Relaxed structures: Pa-3 SrN2O6(110) on Fm-3m KF(100)

1 cell of SrN2O6(110) on 6 of KF(100), with [001] along [011]; the film is strained by +3.0% and −2.9% in the plane and +0.0% along its normal. The learned potential PET-MAD placed the film on the substrate, for up to three pairs of terminations. DFT then relaxed up to 6 Å on each side of the interface, with the rest of the substrate held and the rest of the film rigid, and the same atoms of each slab alone.

The interface (F42K42N28O84Sr14), relaxed in r2SCAN+rVV10:
210
Lattice="7.4622 0 0 0 11.1933 0 0 0 51.2" pbc="T T F"
K 0 0 6.806
K 3.731 0 6.806
F 1.865 1.864 6.829
F 5.596 1.864 6.829
K 0 3.731 6.806
K 3.731 3.731 6.806
F 1.865 5.595 6.829
F 5.596 5.595 6.829
K 0 7.462 6.806
K 3.731 7.462 6.806
F 1.865 9.326 6.829
F 5.596 9.326 6.829
F 0.004 0.005 9.44
F 3.735 0.005 9.44
F 0.004 3.737 9.44
F 3.735 3.737 9.44
F 0.004 7.468 9.44
F 3.735 7.468 9.44
K 1.875 1.873 9.453
K 5.606 1.873 9.453
K 1.875 5.604 9.453
K 5.606 5.604 9.453
K 1.875 9.335 9.453
K 5.606 9.335 9.453
K 0 0 12.096
K 3.731 0 12.096
F 1.866 1.866 12.096
F 5.597 1.866 12.096
K 0 3.731 12.096
K 3.731 3.731 12.096
F 1.866 5.597 12.096
F 5.597 5.597 12.096
K 0 7.462 12.096
K 3.731 7.462 12.096
F 1.866 9.328 12.096
F 5.597 9.328 12.096
F 0 0 14.735
F 3.731 0 14.735
K 1.866 1.866 14.735
K 5.597 1.866 14.735
F 0 3.731 14.735
F 3.731 3.731 14.735
K 1.866 5.597 14.735
K 5.597 5.597 14.735
F 0 7.462 14.735
F 3.731 7.462 14.735
K 1.866 9.328 14.735
K 5.597 9.328 14.735
K 0 0 17.373
K 3.731 0 17.373
F 1.866 1.866 17.373
F 5.597 1.866 17.373
K 0 3.731 17.373
K 3.731 3.731 17.373
F 1.866 5.597 17.373
F 5.597 5.597 17.373
K 0 7.462 17.373
K 3.731 7.462 17.373
F 1.866 9.328 17.373
F 5.597 9.328 17.373
K 5.597 9.346 19.939
F 0.02 0 19.997
F 3.743 0.021 20.035
K 1.877 1.87 20.013
K 1.885 5.556 20.037
K 5.614 5.597 19.952
F 0.01 7.407 20.004
F 3.757 7.399 20.009
K 1.895 9.338 19.98
K 5.619 1.834 20.132
F 3.803 3.753 20.121
F 7.428 3.765 20.127
F 5.639 9.19 22.387
F 1.861 1.869 22.529
F 1.915 9.287 22.509
F 1.915 5.566 22.647
K 0.115 7.505 22.609
K 3.718 7.484 22.64
K 0.05 11.104 22.679
F 5.716 1.858 22.849
K 3.707 3.627 22.829
K 3.683 11.168 22.843
K 0.099 3.683 22.861
F 5.744 5.756 23.733
O 5.529 10.444 24.801
N 5.661 9.212 24.933
O 4.659 8.476 24.992
O 6.806 8.708 25.04
O 3.915 2.047 25.102
O 0.923 0.429 25.33
O 6.431 3.751 25.989
Sr 5.909 6.423 25.963
N 3.39 2.557 26.112
O 2.357 3.232 26.054
O 2.238 10.122 26.204
N 1.2 10.795 26.226
Sr 6.032 1.103 26.287
N 7.272 3.831 26.926
O 3.959 2.382 27.242
O 0.383 4.912 27.157
O 0.396 10.663 27.204
O 3.864 5.38 27.297
O 3.825 7.548 27.416
O 0.066 2.82 27.616
O 0.178 7.76 27.606
N 3.387 6.438 27.789
O 4.508 10.544 27.761
O 2.489 6.378 28.649
N 7.166 7.419 28.712
Sr 2.249 9.272 28.726
Sr 2.327 3.697 28.808
O 6.196 6.632 28.767
O 5.859 0.623 28.877
O 2.113 0.962 28.901
N 4.888 11.022 28.851
N 1.221 0.903 29.774
O 0.203 7.869 29.771
O 4.311 10.72 29.916
O 4.347 2.597 30.12
O 4.555 4.752 30.083
O 0.814 10.987 30.188
O 0.736 1.957 30.253
O 0.568 4.991 30.406
O 4.085 7.971 30.447
N 4.921 3.636 30.519
O 5.853 3.56 31.354
Sr 6.024 0.867 31.517
O 2.267 4.24 31.529
N 1.117 4.72 31.502
Sr 6.025 6.465 31.518
N 3.49 8.229 31.531
O 2.342 8.712 31.505
O 6.195 9.377 31.696
N 7.131 9.296 32.521
O 0.52 4.98 32.582
O 4.042 7.988 32.641
O 3.807 1.94 32.817
O 3.958 11.003 32.798
O 0.07 8.192 32.936
O 0.235 10.32 32.96
O 0.292 2.161 33.108
N 3.399 0.84 33.239
O 4.237 5.169 33.162
O 2.466 0.763 34.069
O 6.062 1.422 34.247
N 7.202 1.918 34.216
Sr 2.292 3.666 34.233
N 4.83 5.426 34.248
O 5.985 5.9 34.222
Sr 2.296 9.266 34.235
O 2.121 6.578 34.414
N 1.19 6.499 35.239
O 0.336 2.18 35.296
O 4.276 5.187 35.357
O 4.362 8.201 35.509
O 4.517 10.334 35.522
O 0.788 5.395 35.653
O 0.626 7.522 35.678
O 0.563 10.555 35.824
O 4.085 2.374 35.88
N 4.921 9.232 35.951
O 5.853 9.157 36.787
O 2.342 3.116 36.937
Sr 6.024 6.464 36.95
N 1.117 10.317 36.934
Sr 6.025 0.868 36.951
N 3.49 2.633 36.964
O 2.267 9.837 36.961
O 6.195 3.781 37.128
N 7.131 3.699 37.954
O 0.52 10.576 38.015
O 4.042 2.392 38.073
O 3.764 7.483 38.277
O 0.039 2.58 38.378
O 0.24 4.736 38.36
O 3.949 5.326 38.362
O 0.3 7.786 38.525
O 4.338 10.66 38.614
N 3.387 6.381 38.736
O 2.463 6.331 39.57
O 6.187 6.833 39.643
N 7.212 7.532 39.609
O 5.844 0.614 39.654
Sr 2.328 9.231 39.708
N 4.833 11.071 39.677
Sr 2.258 3.686 39.791
O 2.081 0.988 39.883
N 1.17 0.895 40.72
O 0.235 7.978 40.673
O 4.319 10.757 40.774
O 0.739 10.967 41.071
O 0.664 1.933 41.221
O 4.301 2.565 41.288
O 4.654 4.702 41.341
O 0.4 5.013 41.298
O 4.009 7.886 41.261
N 4.883 3.57 41.796
Sr 6.05 0.776 42.275
O 2.118 4.264 42.372
N 1.072 4.918 42.383
Sr 6.08 6.727 42.364
N 3.432 8.162 42.378
O 2.485 8.959 42.369
O 5.676 3.399 42.749
O 6.061 9.442 42.658
O 0.67 5.514 43.392
O 3.852 7.625 43.411
N 6.652 9.465 43.793
O 6.977 8.404 44.317
O 6.871 10.586 44.312
